Relaxed surfaces of CaAg2In (Fm-3m)

Miller indices refer to the conventional cell with roughly a = 7.1 Å. A slab's termination, or an adsorbate's site, needn't be the most stable one. Unless it was free, the lattice is the bulk crystal's, which may come from another functional.

A (111) slab (8 Ag, 4 Ca and 4 In atoms), relaxed in r2SCAN with the first 6 atoms held:
16
Lattice="4.9523 0 0 -2.4761 4.2888 0 0 0 30.1831" pbc="T T F"
In 2.476 1.43 12.564
Ag 0 0 13.575
Ca 0 2.859 14.586
Ag 2.476 1.43 15.597
In 0 0 16.608
Ag 0 2.859 17.619
Ag 0 0 7.652
Ag 2.476 1.43 8.281
In 0 2.859 8.542
Ca 0 0 10.48
Ag 0 2.859 11.604
Ca 2.476 1.43 18.62
Ag 0 0 19.68
In 0 2.859 20.751
Ag 2.476 1.43 21.578
Ca 0 0 22.698

A (331) slab (14 Ag, 7 Ca and 7 In atoms), relaxed in r2SCAN with the first 10 atoms held:
28
Lattice="4.9523 0 0 2.4761 10.7932 0 0 0 25.8654" pbc="T T F"
In 2.476 0.568 11.125
Ag 2.476 9.657 11.527
Ca 4.952 7.953 11.928
Ag 2.476 6.249 12.33
In 4.952 4.544 12.732
Ag 2.476 2.84 13.134
Ca 4.952 1.136 13.535
Ag 4.952 10.225 13.937
In 2.476 8.521 14.339
Ag 4.952 6.817 14.74
Ag 2.476 5.006 7.736
In 4.952 3.432 8.069
Ag 2.476 1.955 8.426
Ca 4.952 0.017 8.551
Ag 4.952 6.192 8.754
Ag 4.952 9.039 9.208
In 2.476 7.449 9.508
Ca 2.476 4.122 10.412
Ag 4.952 2.192 10.731
Ca 2.476 5.079 15.063
Ag 4.952 3.384 15.488
In 2.476 1.685 16.07
Ag 0 -0.001 16.264
Ca 4.952 9.102 16.901
Ag 2.476 7.171 17.109
In 4.952 5.658 17.47
Ag 2.476 4.216 17.869
Ca 4.952 2.319 18.287

A (311) slab (28 Ag, 14 Ca and 14 In atoms), relaxed in r2SCAN:
56
Lattice="4.9523 0 0 0 16.4248 0 0 0 29.8015" pbc="T T F"
Ca 0 16.414 7.789
Ag 2.476 6.371 7.89
Ca 0 4.346 8.287
In 2.476 1.922 8.514
Ag 0 13.297 8.462
In 0 10.349 8.607
Ag 0 7.425 8.911
Ag 2.476 9.005 8.99
Ag 2.476 15.159 9.191
Ca 2.476 12.093 9.657
Ag 0 2.057 10.157
Ag 2.476 3.705 10.747
In 2.476 6.642 10.666
In 0 14.838 10.813
Ag 0 5.291 11.272
Ag 0 11.81 11.439
Ca 2.476 0.666 11.605
Ca 0 8.744 11.645
Ag 2.476 13.971 12.129
In 0 2.949 12.891
In 2.476 11.164 12.974
Ag 0 0.011 13.299
Ag 2.476 8.323 13.548
Ca 2.476 5.222 13.559
Ca 0 13.439 13.904
Ag 2.476 2.174 14.26
Ag 0 10.314 14.332
In 0 7.466 14.901
In 2.476 15.678 14.901
Ag 0 4.617 15.47
Ag 2.476 12.757 15.542
Ca 0 1.492 15.897
Ca 2.476 9.71 16.243
Ag 2.476 6.609 16.253
Ag 0 14.92 16.502
In 2.476 3.768 16.827
In 0 11.983 16.911
Ag 2.476 0.961 17.673
Ca 0 6.188 18.157
Ca 2.476 14.266 18.196
Ag 0 3.121 18.363
Ag 0 9.64 18.529
In 0 0.094 18.989
In 2.476 8.29 19.136
Ag 2.476 11.227 19.054
Ag 0 12.874 19.645
Ca 2.476 2.839 20.144
Ag 2.476 16.197 20.611
Ag 2.476 5.927 20.811
Ag 0 7.506 20.891
In 0 4.582 21.195
Ag 0 1.635 21.339
In 2.476 13.009 21.288
Ca 0 10.585 21.515
Ag 2.476 8.561 21.912
Ca 0 14.942 22.012

A (110) slab with OH added as an adsorbate (6 Ag, 3 Ca, 1 H, 3 In and 1 O atoms), relaxed in RPBE with the first 8 atoms held:
14
Lattice="5.0933 0 0 0 7.2031 0 0 0 20.1133" pbc="T T F"
Ca 0 0 6.145
Ag 2.547 2.013 6.179
Ag 2.547 5.191 6.179
In 0 3.602 6.376
In 2.547 0 8.807
Ag 0 1.66 8.807
Ca 2.547 3.602 8.807
Ag 0 5.543 8.807
In 5.086 3.519 11.146
Ag 2.506 1.951 11.295
Ca 5.029 7.059 11.622
Ag 2.508 4.81 11.697
O 3.075 7.063 12.723
H 2.955 7.152 13.683

A (110) slab with OH added as an adsorbate (6 Ag, 3 Ca, 1 H, 3 In and 1 O atoms), relaxed in RPBE with the first 8 atoms held:
14
Lattice="5.0933 0 0 0 7.2031 0 0 0 20.1133" pbc="T T F"
Ca 0 0 6.145
Ag 2.547 2.013 6.179
Ag 2.547 5.191 6.179
In 0 3.602 6.376
In 2.547 0 8.807
Ag 0 1.66 8.807
Ca 2.547 3.602 8.807
Ag 0 5.543 8.807
Ag 2.547 1.891 11.217
In 0 3.476 11.152
Ca 0 6.981 11.667
Ag 2.547 4.651 11.824
O 2.547 6.993 12.562
H 2.547 7.13 13.528

A (110) slab (6 Ag, 3 Ca and 3 In atoms), relaxed in RPBE with the first 8 atoms held:
12
Lattice="5.0933 0 0 0 7.2031 0 0 0 20.1133" pbc="T T F"
Ca 0 0 6.145
Ag 2.547 2.013 6.179
Ag 2.547 5.191 6.179
In 0 3.602 6.376
In 2.547 0 8.807
Ag 0 1.66 8.807
Ca 2.547 3.602 8.807
Ag 0 5.543 8.807
In 0 3.608 11.243
Ag 2.547 5.193 11.434
Ca 0.001 0.01 11.476
Ag 2.547 2.037 11.456
